Relaxed point defects in Cu8Ge3 (C2/m)

Each is one defect in a periodic cell, named by the atoms that it adds and removes. Nearby atoms may have rearranged, and its site needn't be the most stable one. Unless it was free, the lattice is the bulk crystal's, which may come from another functional.

One Cu vacancy (Cu63Ge24), relaxed in r2SCAN:
87
Lattice="8.1501 -7.3378 0.0282 -8.1501 -7.3378 -0.0282 10.4238 0 -9.2126" pbc="T T T"
Ge 14.503 -9.176 -9.195
Ge 6.331 -9.149 -9.215
Ge 2.325 -7.338 -9.212
Ge 6.331 -5.526 -9.215
Ge 14.503 -5.499 -9.195
Cu 7.971 -11.009 -8.396
Cu 3.916 -9.166 -8.4
Cu 12.049 -9.18 -8.382
Cu 7.935 -7.338 -8.417
Cu 16.136 -7.338 -8.367
Cu 3.916 -5.509 -8.4
Cu 12.049 -5.496 -8.382
Cu 7.971 -3.666 -8.396
Cu 5.538 -10.978 -7.555
Cu 5.538 -3.698 -7.555
Cu 9.627 -12.84 -7.538
Cu 9.599 -9.172 -7.549
Cu 13.689 -7.338 -7.533
Cu 9.599 -5.503 -7.549
Cu 9.627 -1.836 -7.538
Cu 7.143 -12.833 -6.725
Cu 11.232 -11.008 -6.703
Cu 7.128 -9.158 -6.735
Cu 3.087 -7.338 -6.725
Cu 11.207 -7.338 -6.715
Cu 7.128 -5.517 -6.735
Cu 11.232 -3.668 -6.703
Cu 7.143 -1.842 -6.725
Ge 4.696 -12.835 -5.958
Ge 4.728 -9.122 -5.973
Ge 0.619 -7.338 -5.968
Ge 8.729 -7.338 -5.974
Ge 4.728 -5.553 -5.973
Ge 4.696 -1.84 -5.958
Ge 8.781 -11.01 -5.935
Ge 8.781 -3.666 -5.935
Cu -1.738 -7.338 -5.07
Cu 6.421 -11.011 -5.031
Cu 2.337 -9.177 -5.049
Cu 10.479 -9.165 -5.028
Cu 6.41 -7.338 -5.017
Cu 2.337 -5.498 -5.049
Cu 10.479 -5.51 -5.028
Cu 6.421 -3.664 -5.031
Cu 4.015 -10.973 -4.211
Cu -0.075 -9.166 -4.188
Cu 8.078 -9.172 -4.166
Cu 4.007 -7.338 -4.202
Cu 12.151 -7.338 -4.154
Cu -0.075 -5.509 -4.188
Cu 8.078 -5.503 -4.166
Cu 4.015 -3.702 -4.211
Ge 5.713 -12.84 -3.251
Ge 1.651 -11.01 -3.266
Ge 1.644 -7.338 -3.276
Ge 9.788 -7.338 -3.258
Ge 1.651 -3.665 -3.266
Ge 5.713 -1.836 -3.251
Ge 5.724 -9.189 -3.239
Ge 5.724 -5.486 -3.239
Cu 3.275 -12.825 -2.515
Cu -0.798 -11.009 -2.504
Cu 3.277 -9.166 -2.497
Cu -0.815 -7.338 -2.501
Cu 7.356 -7.338 -2.467
Cu 3.277 -5.51 -2.497
Cu -0.798 -3.666 -2.504
Cu 3.275 -1.85 -2.515
Cu 0.823 -12.843 -1.66
Cu 0.813 -9.17 -1.673
Cu -3.281 -7.338 -1.672
Cu 4.889 -7.338 -1.659
Cu 0.813 -5.506 -1.673
Cu 0.823 -1.832 -1.66
Cu 4.882 -11.018 -1.629
Cu 4.882 -3.657 -1.629
Cu 2.455 -11.003 -0.81
Cu -1.621 -9.172 -0.826
Cu 6.545 -9.159 -0.788
Cu -5.681 -7.338 -0.838
Cu 2.452 -7.338 -0.807
Cu -1.621 -5.504 -0.826
Cu 6.545 -5.517 -0.788
Cu 2.455 -3.673 -0.81
Ge -0.004 -11.004 -0.003
Ge 0.003 -7.338 -0.001
Ge -0.004 -3.672 -0.003

One Ge vacancy (Cu64Ge23), relaxed in r2SCAN:
87
Lattice="8.1501 -7.3378 0.0282 -8.1501 -7.3378 -0.0282 10.4238 0 -9.2126" pbc="T T T"
Ge 6.339 -9.192 -9.224
Ge 14.501 -9.166 -9.193
Cu 7.974 -11.034 -8.416
Cu 3.894 -9.176 -8.401
Cu 12.049 -9.173 -8.405
Cu 7.982 -7.344 -8.417
Cu 3.901 -5.513 -8.414
Cu 12.057 -5.524 -8.402
Cu 7.971 -3.663 -8.408
Cu 16.143 -7.344 -8.338
Cu 5.557 -11.033 -7.555
Cu 9.614 -9.182 -7.556
Cu 5.556 -7.336 -7.551
Cu 9.634 -5.509 -7.566
Cu 9.627 -12.862 -7.543
Cu 13.703 -7.354 -7.546
Cu 5.557 -3.665 -7.547
Cu 9.623 -1.827 -7.539
Cu 7.198 -12.893 -6.7
Cu 11.236 -11.015 -6.716
Cu 7.129 -9.185 -6.73
Cu 3.081 -7.362 -6.698
Cu 11.238 -7.342 -6.721
Cu 7.19 -5.487 -6.723
Cu 11.235 -3.661 -6.71
Cu 7.205 -1.823 -6.701
Ge 4.716 -12.85 -5.966
Ge 8.784 -11.024 -5.964
Ge 8.788 -7.342 -5.957
Ge 4.719 -5.512 -5.957
Ge 4.718 -1.836 -5.964
Ge 4.65 -9.181 -5.94
Ge 8.818 -3.649 -5.938
Ge 0.728 -7.382 -5.818
Cu 6.436 -7.343 -5.053
Cu 6.426 -11.026 -5.05
Cu 10.5 -9.184 -5.028
Cu -1.699 -7.359 -5.043
Cu 2.363 -5.523 -5.042
Cu 10.51 -5.472 -5.029
Cu 6.445 -3.665 -5.039
Cu 4.009 -10.98 -4.193
Cu -0.018 -9.195 -4.193
Cu 8.08 -9.195 -4.181
Cu 4.018 -7.363 -4.193
Cu 12.164 -7.335 -4.158
Cu -0.058 -5.497 -4.188
Cu 8.098 -5.519 -4.172
Cu 4.02 -3.686 -4.187
Cu 1.611 -7.35 -3.385
Ge 5.723 -12.844 -3.259
Ge 1.668 -10.929 -3.316
Ge 5.694 -9.179 -3.293
Ge 9.804 -7.342 -3.252
Ge 5.735 -5.508 -3.273
Ge 1.652 -3.72 -3.278
Ge 5.726 -1.853 -3.255
Cu 3.265 -12.827 -2.508
Cu -0.81 -11.02 -2.507
Cu 3.241 -9.141 -2.51
Cu 7.338 -7.354 -2.493
Cu -0.815 -7.346 -2.515
Cu 3.241 -5.56 -2.534
Cu -0.818 -3.666 -2.51
Cu 3.271 -1.858 -2.506
Cu 0.817 -12.813 -1.707
Cu 4.863 -10.994 -1.663
Cu 0.812 -9.144 -1.73
Cu -3.278 -7.347 -1.682
Cu 4.854 -7.346 -1.679
Cu 0.8 -5.537 -1.705
Cu 4.861 -3.706 -1.657
Cu 0.808 -1.854 -1.678
Cu 2.42 -7.346 -0.893
Cu 2.448 -11.002 -0.808
Cu -1.638 -9.194 -0.832
Cu 6.511 -9.164 -0.812
Cu -5.704 -7.348 -0.844
Cu -1.639 -5.494 -0.829
Cu 6.522 -5.534 -0.802
Cu 2.442 -3.691 -0.812
Ge 0.003 -7.349 -0.052
Ge 0.004 -11.008 -0.022
Ge 8.158 -7.339 0.015
Ge -4.086 -5.502 -0.023
Ge 4.065 -5.53 0.007
Ge -0.004 -3.672 -0.008
